Relaxed crystal structures

SmZnPO (P4/nmm), relaxed in r2SCAN:
{"group": "P4/nmm", "origin": 2, "cell": {"a": 3.942, "c": 8.777}, "sites": [["Sm", "2c", 0.25, 0.25, 0.1333], ["Zn", "2b", 0.75, 0.25, 0.5], ["P", "2c", 0.25, 0.25, 0.6686], ["O", "2a", 0.75, 0.25, 0]]}

Sm2O3 (Cmc21), relaxed in r2SCAN:
{"group": "Cmc2_1", "cell": {"a": 3.57, "b": 14.333, "c": 5.884}, "sites": [["Sm", "4a", 0, 0.046, 0], ["Sm", "4a", 0, 0.3173, 0.057], ["O", "4a", 0, 0.1249, 0.3395], ["O", "4a", 0, 0.1886, 0.8233], ["O", "4a", 0, 0.4704, 0.2149]]}
